Relaxed point defects in MgTe2K2 (Ibam)

Each is one defect in a periodic cell, named by the atoms that it adds and removes. Nearby atoms may have rearranged, and its site needn't be the most stable one. Unless it was free, the lattice is the bulk crystal's, which may come from another functional.

Na in place of one Mg atom (K20Mg9NaTe20, charge +1), loosely relaxed in r2SCAN:
50
Lattice="3.7947 -7.0994 10.5364 3.7947 7.0994 10.5364 -11.384 -7.0994 3.5121" pbc="T T T"
Te 0.872 -1.66 2.899
K -6.033 -4.976 3.425
K -2.726 -1.953 3.617
Mg -0.257 0.067 5.112
Te 1.748 1.197 6.681
K -8.62 -4.993 6.874
Te -5.249 -5.523 6.983
K -1.371 -5.071 7.039
Te -1.538 -1.584 6.973
K -5.123 -1.984 7.082
Mg 0.121 -0.055 8.617
Mg -3.797 -7.092 8.776
Te -1.304 1.624 10.359
Te -5.313 -8.67 10.518
K -6.22 -5.07 10.516
K -2.472 -1.973 10.478
Te 1.611 -1.556 10.481
K 2.584 1.934 10.503
Te -2.356 -5.509 10.566
Te -6.054 -1.583 10.587
K -8.786 -9.459 10.692
K 1.02 -4.983 10.687
Te 2.936 5.435 11.156
Mg 0.082 0.025 12.21
Mg -3.859 -7.081 12.327
Na 3.793 -6.061 12.294
Te -5.617 -12.492 13.823
K -4.86 -1.957 13.94
K 2.442 -2.028 14.042
Te -1.447 -1.507 13.971
Te 1.536 1.612 14.007
K -6.233 -9.125 14.05
Te -2.345 -8.601 14.118
Te -5.34 -5.496 14.084
K -1.56 -4.98 14.134
K 5.002 1.933 14.071
Te 1.819 -5.395 14.279
Mg 0.064 0.016 15.763
Mg -3.878 -7.075 15.883
K 4.992 -2.361 17.402
K -2.352 -2.01 17.505
Te -5.396 -8.665 17.615
K 1.067 -5.074 17.628
Te 1.526 -1.562 17.573
Te -2.5 -5.471 17.738
Te 5.839 1.193 17.908
Mg -3.918 -7.153 19.481
K -1.073 -5.081 21.007
K 2.341 -2.012 21.122
Mg -3.538 -7.032 22.99

Na in place of one Mg atom (K48Mg23NaTe48, charge -1), relaxed in r2SCAN:
120
Lattice="11.384 -7.0994 -10.5364 -11.384 -7.0994 -10.5364 7.5893 14.1988 -7.0243" pbc="T T T"
Na 7.592 0.008 -26.343
K 5.176 -1.98 -24.683
K 10.017 1.961 -24.682
Te 5.969 1.61 -24.409
Mg 3.799 -7.092 -22.835
Mg 7.589 -0.006 -22.822
K 1.282 -9.158 -21.092
Te 2.248 -5.558 -21.07
K 6.307 -5.048 -21.079
K 2.538 -2.037 -21.088
Te 1.528 1.54 -21.064
K 12.643 2.025 -21.092
Te 6.038 -1.561 -21.035
Te 9.14 1.543 -21.03
K 5.08 2.038 -21.046
Mg 3.796 -7.112 -19.32
Mg -0.005 -0.005 -19.312
Mg 7.587 -0.009 -19.308
Te 17.365 5.473 -17.732
Te 2.268 -8.67 -17.57
Te -2.248 -5.558 -17.562
Te 5.331 -5.563 -17.558
K 1.291 -5.07 -17.562
K 8.875 -5.073 -17.56
K -2.507 -2.041 -17.558
K 5.086 -2.049 -17.565
Te 1.543 -1.555 -17.562
Te -1.531 1.547 -17.551
Te 13.624 1.528 -17.579
K 2.5 2.043 -17.562
K 10.09 2.028 -17.562
K 13.921 5.036 -17.586
K 6.297 5.059 -17.562
Te 9.844 5.546 -17.559
Te 2.228 5.556 -17.561
K -1.28 -9.163 -17.542
Te 9.127 -1.561 -17.539
Te 6.046 1.543 -17.537
K -1.382 5.118 -17.465
Mg -3.797 -7.102 -15.802
Mg 3.788 -7.116 -15.808
Mg 0.002 -0.007 -15.802
Mg 7.59 -0.01 -15.794
Mg 3.776 7.092 -15.806
Mg 11.399 7.091 -15.804
K 1.29 -9.167 -14.056
Te 5.32 -8.659 -14.053
Te 9.826 -5.558 -14.091
Te -5.327 -5.548 -14.053
K 2.506 -2.051 -14.052
K -5.087 -2.038 -14.054
Te 13.641 -1.529 -14.059
Te -6.056 1.558 -14.056
K 12.685 2.045 -14.053
K 8.879 5.058 -14.05
Te 5.329 5.538 -14.058
Te 12.941 5.55 -14.05
K -6.334 -9.139 -14.028
Te -2.257 -8.636 -14.039
Te 2.244 -5.565 -14.049
K -1.295 -5.074 -14.044
K 6.327 -5.078 -14.037
K 10.106 -2.069 -14.038
Te -1.54 -1.561 -14.046
Te 6.041 -1.556 -14.043
Te 1.563 1.517 -14.043
Te 9.137 1.539 -14.041
K 5.091 2.027 -14.045
K -2.51 2.051 -14.032
K 1.261 5.034 -14.027
Te 2.242 8.635 -14.049
Te 9.843 8.635 -14.049
K 6.299 9.123 -14.048
K 13.915 9.149 -14.019
Te -2.175 5.481 -13.877
Mg -3.806 -7.101 -12.284
Mg 3.799 -7.105 -12.291
Mg 0.006 -0.015 -12.29
Mg 7.591 -0.015 -12.289
Mg 3.789 7.09 -12.299
Mg 11.391 7.087 -12.294
Te -9.769 -5.481 -10.715
K -6.334 -5.047 -10.564
Te 5.342 8.624 -10.552
Te -2.257 -5.554 -10.524
Te 5.344 -5.563 -10.537
K 1.29 -5.078 -10.535
K 5.093 -2.06 -10.532
K -2.504 -2.045 -10.535
Te 1.552 -1.566 -10.537
Te 9.114 -1.569 -10.533
Te -6.027 -1.53 -10.546
Te -1.537 1.521 -10.533
Te 6.046 1.538 -10.538
K 2.505 2.028 -10.534
K 10.098 2.023 -10.535
K -1.286 5.044 -10.512
K 6.295 5.054 -10.541
Te 2.267 5.535 -10.534
Te 9.839 5.542 -10.535
K 8.88 9.147 -10.53
K 8.958 -5.138 -10.438
Mg 0.002 -0.017 -8.783
Mg 7.589 -0.013 -8.778
Mg 3.797 7.09 -8.788
K -5.09 -2.058 -7.026
K 2.501 -2.05 -7.018
Te -1.54 -1.567 -7.04
Te 6.029 -1.533 -7.019
Te 1.542 1.541 -7.041
K 5.077 2.031 -7.022
K 1.283 5.055 -7.022
Te 5.344 5.548 -7.027
K 6.308 9.148 -7.044
Mg -0.002 -0.009 -5.274
Mg 3.796 7.109 -5.278
Te 1.55 -1.56 -3.552
K -2.511 -2.056 -3.535
K 2.504 2.045 -3.539
Mg 0 -0.004 -1.764
